Relaxed structures: R-3m Bi(0001) on R-3m Bi2Te2Se(0001)

1 cell of Bi(0001) on 1 of Bi2Te2Se(0001), with [2-1-10] along [1-210]; the film is strained by −4.8% and −4.8% in the plane and +7.8% along its normal. The learned potential PET-MAD placed the film on the substrate, for up to three pairs of terminations. DFT then relaxed up to 6 Å on each side of the interface, with the rest of the substrate held and the rest of the film rigid, and the same atoms of each slab alone.

The interface (Bi12Se3Te6), relaxed in r2SCAN+rVV10:
21
Lattice="4.3063 0 0 -2.1532 3.7294 0 0 0 56" pbc="T T F"
Te 0.008 0.005 7.423
Bi 2.159 1.248 9.178
Se 0.005 2.49 11.029
Bi 0 0 12.865
Te 2.153 1.243 14.624
Te 0 2.486 17.729
Bi 0 0 19.487
Se 2.153 1.243 21.334
Bi 0 2.486 23.18
Te 0 0 24.939
Te 2.153 1.243 28.044
Bi 0 2.486 29.802
Se -2.148 3.724 31.656
Bi 2.158 1.236 33.472
Te 0.002 2.48 35.246
Bi -2.138 3.713 38.012
Bi 2.165 1.229 39.721
Bi -0.028 2.492 42.43
Bi 4.271 0.011 44.136
Bi 2.107 1.247 46.87
Bi -0.047 2.491 48.584

The strained slab of R-3m Bi(0001) alone (Bi6), relaxed in r2SCAN+rVV10:
6
Lattice="4.3063 0 0 -2.1532 3.7294 0 0 0 24" pbc="T T F"
Bi -2.105 3.692 6.674
Bi 2.2 1.207 8.377
Bi 0.006 2.471 11.142
Bi 2.158 3.715 12.843
Bi 2.147 1.222 15.577
Bi -0.006 2.466 17.291
